Relaxed structures from a DFT study of these cases:
- B in place of one Ru atom in the top plane of the Ru(10-11) surface
- B in place of one Ru atom 0.3 Å below the Ru(10-11) surface
- B in place of one Ru atom 2.3 Å below the Ru(10-11) surface
- B in place of one Ru atom 4.4 Å below the Ru(10-11) surface

They can include metastable forms, forms that only their symmetry keeps from distorting, and reference structures, such as a clean host or a free molecule. Many lattices were held, and may come from another functional. Learned potentials proposed many of the starting structures, and made any amorphous part.

A slab (1 B and 59 Ru atoms), relaxed in rev-vdW-DF2 with the first 20 atoms held:
60
Lattice="8.3445 0 0 -2.6488 7.9129 0 0 0 24.1" pbc="T T F"
Ru 7.756 1.501 5.5
Ru 5.557 3.083 5.5
Ru 3.358 4.666 5.5
Ru 1.16 6.248 5.5
Ru -1.039 7.831 5.5
Ru 4.023 0.952 5.843
Ru 1.825 2.535 5.843
Ru -0.374 4.117 5.843
Ru 5.772 5.7 5.843
Ru 3.573 7.283 5.843
Ru 5.997 1.376 7.556
Ru 3.798 2.958 7.556
Ru 1.6 4.541 7.556
Ru -0.599 6.123 7.556
Ru 5.547 7.706 7.556
Ru 2.264 0.827 7.899
Ru 0.066 2.41 7.899
Ru 6.212 3.992 7.899
Ru 4.013 5.575 7.899
Ru 1.814 7.158 7.899
Ru 4.24 1.25 9.62
Ru 2.037 2.831 9.618
Ru -0.161 4.418 9.619
Ru 5.987 5.995 9.613
Ru 3.784 7.58 9.614
Ru 0.503 0.699 9.963
Ru 6.649 2.286 9.963
Ru 4.452 3.869 9.961
Ru 2.255 5.45 9.961
Ru 0.056 7.032 9.963
Ru 2.481 1.123 11.662
Ru 0.276 2.711 11.662
Ru 6.429 4.292 11.672
Ru 4.223 5.868 11.672
Ru 2.027 7.46 11.672
Ru 7.076 0.575 12
Ru 4.888 2.164 12.026
Ru 2.694 3.745 12.023
Ru 0.498 5.324 12.025
Ru -1.703 6.894 12
Ru 0.704 0.981 13.686
Ru 6.864 2.582 13.746
Ru 0.267 7.331 13.747
Ru 4.659 4.167 13.773
Ru 2.469 5.742 13.772
Ru 5.338 0.446 14.105
Ru 3.127 2.025 14.079
Ru 0.925 3.612 14.078
Ru -1.274 5.206 14.106
Ru 4.879 6.781 14.091
B 1.324 1.87 15.559
Ru 7.403 0.944 15.741
Ru -1.456 7.323 15.741
Ru 5.134 2.486 15.751
Ru 2.892 4.021 15.773
Ru 0.726 5.66 15.751
Ru 3.549 0.364 16.035
Ru -0.781 3.481 16.034
Ru 5.327 5.07 16.028
Ru 3.114 6.663 16.027

A slab (1 B and 59 Ru atoms), relaxed in rev-vdW-DF2 with the first 20 atoms held:
60
Lattice="8.3445 0 0 -2.6488 7.9129 0 0 0 24.1" pbc="T T F"
Ru 7.756 1.501 5.5
Ru 5.557 3.083 5.5
Ru 3.358 4.666 5.5
Ru 1.16 6.248 5.5
Ru -1.039 7.831 5.5
Ru 4.023 0.952 5.843
Ru 1.825 2.535 5.843
Ru -0.374 4.117 5.843
Ru 5.772 5.7 5.843
Ru 3.573 7.283 5.843
Ru 5.997 1.376 7.556
Ru 3.798 2.958 7.556
Ru 1.6 4.541 7.556
Ru -0.599 6.123 7.556
Ru 5.547 7.706 7.556
Ru 2.264 0.827 7.899
Ru 0.066 2.41 7.899
Ru 6.212 3.992 7.899
Ru 4.013 5.575 7.899
Ru 1.814 7.158 7.899
Ru 4.238 1.251 9.621
Ru 2.039 2.833 9.618
Ru -0.159 4.416 9.625
Ru 5.99 5.998 9.614
Ru 3.787 7.581 9.616
Ru 0.509 0.706 9.962
Ru 6.651 2.286 9.962
Ru 4.451 3.868 9.955
Ru 2.253 5.447 9.956
Ru 0.058 7.031 9.962
Ru 2.477 1.121 11.655
Ru 0.275 2.7 11.657
Ru 6.426 4.295 11.668
Ru 4.226 5.874 11.664
Ru 2.035 7.456 11.667
Ru 7.099 0.576 12.014
Ru 4.878 2.159 12.024
Ru 2.695 3.743 12.025
Ru 0.505 5.32 12.034
Ru -1.706 6.915 12.015
Ru 6.859 2.58 13.736
Ru 4.681 4.168 13.74
Ru 0.262 7.34 13.742
Ru 0.718 0.984 13.77
Ru 2.472 5.742 13.757
Ru 3.128 2.029 14.05
Ru 5.343 0.444 14.089
Ru 0.918 3.591 14.062
Ru -1.261 5.205 14.099
Ru 4.88 6.765 14.063
Ru 7.327 0.899 15.716
Ru 5.053 2.454 15.737
Ru -1.471 7.248 15.711
Ru 2.959 4.097 15.782
Ru 0.743 5.668 15.775
Ru 3.571 0.329 16.038
Ru -0.909 3.469 16.035
Ru 5.341 5.083 16.037
Ru 3.116 6.687 16.017
B 1.081 3.561 16.311

A slab (1 B and 59 Ru atoms), relaxed in rev-vdW-DF2 with the first 20 atoms held:
60
Lattice="8.3445 0 0 -2.6488 7.9129 0 0 0 24.1" pbc="T T F"
Ru 7.756 1.501 5.5
Ru 5.557 3.083 5.5
Ru 3.358 4.666 5.5
Ru 1.16 6.248 5.5
Ru -1.039 7.831 5.5
Ru 4.023 0.952 5.843
Ru 1.825 2.535 5.843
Ru -0.374 4.117 5.843
Ru 5.772 5.7 5.843
Ru 3.573 7.283 5.843
Ru 5.997 1.376 7.556
Ru 3.798 2.958 7.556
Ru 1.6 4.541 7.556
Ru -0.599 6.123 7.556
Ru 5.547 7.706 7.556
Ru 2.264 0.827 7.899
Ru 0.066 2.41 7.899
Ru 6.212 3.992 7.899
Ru 4.013 5.575 7.899
Ru 1.814 7.158 7.899
Ru 4.239 1.251 9.617
Ru 2.042 2.837 9.625
Ru -0.159 4.417 9.625
Ru 5.989 5.996 9.611
Ru 3.784 7.58 9.611
Ru 0.509 0.71 9.961
Ru 6.652 2.289 9.96
Ru 4.451 3.861 9.956
Ru 2.251 5.445 9.954
Ru 0.059 7.035 9.961
Ru 2.476 1.129 11.668
Ru 0.278 2.711 11.666
Ru 6.411 4.282 11.681
Ru 4.229 5.876 11.653
Ru 2.031 7.434 11.682
Ru 7.098 0.586 12.01
Ru 4.895 2.146 12.019
Ru 2.691 3.748 12.019
Ru 0.486 5.327 12.031
Ru -1.704 6.911 12.006
Ru 4.643 4.17 13.728
Ru 2.491 5.751 13.732
Ru 0.253 7.348 13.739
Ru 0.723 0.994 13.755
Ru 6.864 2.573 13.752
Ru 4.886 6.773 14.042
Ru 5.326 0.445 14.074
Ru 3.114 2.04 14.069
Ru 0.953 3.605 14.094
Ru -1.258 5.188 14.087
Ru 7.299 0.882 15.744
Ru 5.113 2.487 15.73
Ru -1.499 7.149 15.741
Ru 0.759 5.729 15.773
Ru 3.56 0.359 16.029
Ru 1.412 1.866 16.043
Ru -0.857 3.493 16.049
Ru 5.21 5.091 16.004
Ru 3.217 6.579 16.037
B 1.29 3.871 16.331

A slab (1 B and 59 Ru atoms), relaxed in rev-vdW-DF2 with the first 20 atoms held:
60
Lattice="8.3445 0 0 -2.6488 7.9129 0 0 0 24.1" pbc="T T F"
Ru 7.756 1.501 5.5
Ru 5.557 3.083 5.5
Ru 3.358 4.666 5.5
Ru 1.16 6.248 5.5
Ru -1.039 7.831 5.5
Ru 4.023 0.952 5.843
Ru 1.825 2.535 5.843
Ru -0.374 4.117 5.843
Ru 5.772 5.7 5.843
Ru 3.573 7.283 5.843
Ru 5.997 1.376 7.556
Ru 3.798 2.958 7.556
Ru 1.6 4.541 7.556
Ru -0.599 6.123 7.556
Ru 5.547 7.706 7.556
Ru 2.264 0.827 7.899
Ru 0.066 2.41 7.899
Ru 6.212 3.992 7.899
Ru 4.013 5.575 7.899
Ru 1.814 7.158 7.899
Ru 4.237 1.249 9.622
Ru 2.039 2.832 9.622
Ru -0.16 4.414 9.622
Ru 5.989 5.998 9.613
Ru 3.787 7.583 9.613
Ru 0.51 0.708 9.963
Ru 6.652 2.284 9.963
Ru 4.452 3.864 9.957
Ru 2.251 5.448 9.957
Ru 0.054 7.033 9.963
Ru 2.475 1.121 11.676
Ru 0.277 2.703 11.676
Ru 6.427 4.285 11.664
Ru 4.229 5.875 11.656
Ru 2.023 7.455 11.664
Ru 7.094 0.581 12.018
Ru 4.891 2.151 12.018
Ru 2.689 3.736 11.997
Ru 0.487 5.321 12.018
Ru -1.7 6.911 12.018
Ru 4.659 4.176 13.698
Ru 2.481 5.744 13.698
Ru 0.718 0.997 13.772
Ru 6.854 2.576 13.77
Ru 0.267 7.318 13.77
Ru 5.324 0.432 14.087
Ru 3.112 2.067 14.129
Ru 0.972 3.608 14.129
Ru -1.281 5.186 14.087
Ru 4.886 6.788 14.057
B 3.04 4.224 15.214
Ru 7.295 0.905 15.76
Ru 5.108 2.486 15.751
Ru 0.736 5.633 15.751
Ru -1.457 7.205 15.761
Ru 3.577 0.305 16.038
Ru 1.352 1.878 16.048
Ru -0.847 3.489 16.038
Ru 5.185 5.051 16.013
Ru 3.143 6.52 16.013

A slab (1 B and 59 Ru atoms), relaxed in rev-vdW-DF2 with the first 20 atoms held:
60
Lattice="8.3445 0 0 -2.6488 7.9129 0 0 0 24.1" pbc="T T F"
Ru 7.756 1.501 5.5
Ru 5.557 3.083 5.5
Ru 3.358 4.666 5.5
Ru 1.16 6.248 5.5
Ru -1.039 7.831 5.5
Ru 4.023 0.952 5.843
Ru 1.825 2.535 5.843
Ru -0.374 4.117 5.843
Ru 5.772 5.7 5.843
Ru 3.573 7.283 5.843
Ru 5.997 1.376 7.556
Ru 3.798 2.958 7.556
Ru 1.6 4.541 7.556
Ru -0.599 6.123 7.556
Ru 5.547 7.706 7.556
Ru 2.264 0.827 7.899
Ru 0.066 2.41 7.899
Ru 6.212 3.992 7.899
Ru 4.013 5.575 7.899
Ru 1.814 7.158 7.899
Ru 4.222 1.248 9.63
Ru 2.046 2.841 9.611
Ru -0.154 4.404 9.631
Ru 5.986 6.006 9.623
Ru 3.792 7.58 9.618
Ru 0.507 0.709 9.961
Ru 6.646 2.287 9.958
Ru 4.457 3.875 9.956
Ru 2.259 5.452 9.957
Ru 0.055 7.029 9.96
Ru 2.479 1.131 11.657
Ru 0.277 2.707 11.661
Ru 6.422 4.304 11.658
Ru 4.24 5.883 11.67
Ru 2.031 7.446 11.663
Ru 7.111 0.571 12.012
Ru 4.904 2.16 11.991
Ru 2.694 3.74 12.003
Ru 0.496 5.336 12.005
Ru -1.717 6.968 12.065
Ru 6.86 2.564 13.716
Ru 4.674 4.121 13.739
Ru 2.472 5.718 13.75
Ru 0.254 7.308 13.762
Ru 3.117 2.004 14.046
Ru 0.935 3.589 14.047
Ru 5.327 0.418 14.051
Ru -1.266 5.16 14.068
Ru 4.892 6.753 14.069
B 0.868 0.37 14.156
Ru 7.287 0.859 15.683
Ru 5.125 2.434 15.712
Ru 2.883 3.975 15.722
Ru 0.751 5.596 15.721
Ru 1.298 1.748 15.789
Ru -1.432 7.069 15.825
Ru 3.58 0.305 16.022
Ru -0.818 3.434 15.991
Ru 5.292 5.004 16.026
Ru 3.136 6.61 16.029

A slab (1 B and 59 Ru atoms), relaxed in rev-vdW-DF2 with the first 20 atoms held:
60
Lattice="8.3445 0 0 -2.6488 7.9129 0 0 0 24.1" pbc="T T F"
Ru 7.756 1.501 5.5
Ru 5.557 3.083 5.5
Ru 3.358 4.666 5.5
Ru 1.16 6.248 5.5
Ru -1.039 7.831 5.5
Ru 4.023 0.952 5.843
Ru 1.825 2.535 5.843
Ru -0.374 4.117 5.843
Ru 5.772 5.7 5.843
Ru 3.573 7.283 5.843
Ru 5.997 1.376 7.556
Ru 3.798 2.958 7.556
Ru 1.6 4.541 7.556
Ru -0.599 6.123 7.556
Ru 5.547 7.706 7.556
Ru 2.264 0.827 7.899
Ru 0.066 2.41 7.899
Ru 6.212 3.992 7.899
Ru 4.013 5.575 7.899
Ru 1.814 7.158 7.899
Ru 4.242 1.252 9.622
Ru 2.045 2.841 9.618
Ru -0.16 4.42 9.622
Ru 5.982 5.989 9.61
Ru 3.78 7.574 9.61
Ru 0.505 0.701 9.957
Ru 6.656 2.284 9.961
Ru 4.454 3.868 9.962
Ru 2.254 5.451 9.962
Ru 0.053 7.037 9.961
Ru 2.481 1.134 11.658
Ru 0.287 2.713 11.658
Ru 6.422 4.264 11.682
Ru 4.237 5.887 11.696
Ru 2.005 7.444 11.682
Ru 7.086 0.572 11.997
Ru 4.903 2.16 12.032
Ru 2.701 3.753 12.004
Ru 0.491 5.335 12.032
Ru -1.707 6.902 11.997
B 0.67 0.932 12.985
Ru 4.668 4.197 13.739
Ru 2.497 5.759 13.739
Ru 6.938 2.517 13.799
Ru 0.184 7.378 13.799
Ru 5.285 0.442 14.097
Ru 3.181 2.069 14.051
Ru 0.952 3.674 14.051
Ru -1.259 5.152 14.097
Ru 4.965 6.898 14.143
Ru 0.893 1.242 15.009
Ru 5.112 2.522 15.741
Ru 0.768 5.648 15.741
Ru 2.844 3.952 15.766
Ru 3.504 0.412 16.037
Ru 6.971 0.828 15.966
Ru -0.722 3.453 16.037
Ru -1.428 6.874 15.966
Ru 5.244 5.019 16.055
Ru 3.093 6.566 16.055

A slab (1 B and 59 Ru atoms), relaxed in rev-vdW-DF2 with the first 20 atoms held:
60
Lattice="8.3445 0 0 -2.6488 7.9129 0 0 0 24.1" pbc="T T F"
Ru 7.756 1.501 5.5
Ru 5.557 3.083 5.5
Ru 3.358 4.666 5.5
Ru 1.16 6.248 5.5
Ru -1.039 7.831 5.5
Ru 4.023 0.952 5.843
Ru 1.825 2.535 5.843
Ru -0.374 4.117 5.843
Ru 5.772 5.7 5.843
Ru 3.573 7.283 5.843
Ru 5.997 1.376 7.556
Ru 3.798 2.958 7.556
Ru 1.6 4.541 7.556
Ru -0.599 6.123 7.556
Ru 5.547 7.706 7.556
Ru 2.264 0.827 7.899
Ru 0.066 2.41 7.899
Ru 6.212 3.992 7.899
Ru 4.013 5.575 7.899
Ru 1.814 7.158 7.899
Ru 4.24 1.253 9.615
Ru 2.034 2.832 9.6
Ru -0.16 4.41 9.599
Ru 5.988 6.001 9.614
Ru 3.794 7.589 9.627
Ru 0.483 0.734 10.004
Ru 6.689 2.274 10.004
Ru 4.452 3.869 9.956
Ru 2.26 5.459 9.96
Ru 0.057 7.033 9.956
B 0.502 3.016 11.189
Ru 2.467 1.101 11.676
Ru 6.408 4.27 11.675
Ru 4.233 5.841 11.663
Ru 1.998 7.451 11.664
Ru 7.084 0.567 12.001
Ru 4.882 2.142 12.007
Ru 2.637 3.706 11.999
Ru 0.479 5.26 11.998
Ru -1.717 6.892 12.007
Ru 2.433 5.7 13.725
Ru 0.699 0.965 13.752
Ru 6.838 2.552 13.753
Ru 4.642 4.133 13.751
Ru 0.247 7.297 13.751
Ru 0.908 3.58 14.035
Ru 5.303 0.405 14.077
Ru 3.101 1.991 14.069
Ru -1.296 5.155 14.068
Ru 4.846 6.741 14.076
Ru 7.294 0.86 15.728
Ru 5.122 2.456 15.708
Ru 2.892 4.03 15.721
Ru 0.703 5.604 15.722
Ru -1.497 7.219 15.707
Ru 3.553 0.299 16.019
Ru 1.343 1.881 16.028
Ru -0.841 3.452 16.027
Ru 5.301 5.048 16.019
Ru 3.088 6.609 16.017

A slab (1 B and 59 Ru atoms), relaxed in rev-vdW-DF2 with the first 20 atoms held:
60
Lattice="8.3445 0 0 -2.6488 7.9129 0 0 0 24.1" pbc="T T F"
Ru 7.756 1.501 5.5
Ru 5.557 3.083 5.5
Ru 3.358 4.666 5.5
Ru 1.16 6.248 5.5
Ru -1.039 7.831 5.5
Ru 4.023 0.952 5.843
Ru 1.825 2.535 5.843
Ru -0.374 4.117 5.843
Ru 5.772 5.7 5.843
Ru 3.573 7.283 5.843
Ru 5.997 1.376 7.556
Ru 3.798 2.958 7.556
Ru 1.6 4.541 7.556
Ru -0.599 6.123 7.556
Ru 5.547 7.706 7.556
Ru 2.264 0.827 7.899
Ru 0.066 2.41 7.899
Ru 6.212 3.992 7.899
Ru 4.013 5.575 7.899
Ru 1.814 7.158 7.899
Ru 4.246 1.25 9.61
Ru 2.027 2.842 9.605
Ru -0.162 4.412 9.606
Ru 5.986 6.007 9.605
Ru 3.799 7.592 9.619
Ru 4.456 3.873 9.948
Ru 0.495 0.747 9.995
Ru 6.665 2.277 9.968
Ru 2.255 5.448 9.951
Ru 0.065 7.038 9.952
Ru 4.24 5.852 11.649
Ru 2.499 1.096 11.661
Ru 6.42 4.281 11.65
Ru 2.044 7.428 11.656
B 0.69 2.279 11.901
Ru 7.127 0.614 11.98
Ru 4.898 2.146 11.993
Ru 2.653 3.709 11.988
Ru 0.494 5.293 11.992
Ru -1.701 6.892 11.995
Ru 0.719 0.968 13.739
Ru 6.849 2.567 13.733
Ru 4.658 4.142 13.735
Ru 2.452 5.7 13.716
Ru 0.275 7.295 13.734
Ru 0.914 3.565 13.961
Ru -1.273 5.167 14.049
Ru 5.331 0.41 14.063
Ru 3.134 1.995 14.062
Ru 4.87 6.75 14.065
Ru 7.316 0.863 15.718
Ru 5.142 2.458 15.692
Ru 2.912 4.033 15.705
Ru 0.723 5.597 15.705
Ru -1.471 7.199 15.715
Ru 3.57 0.291 16.004
Ru 1.367 1.881 16.001
Ru -0.815 3.462 16.007
Ru 5.316 5.047 16.008
Ru 3.107 6.612 16.001
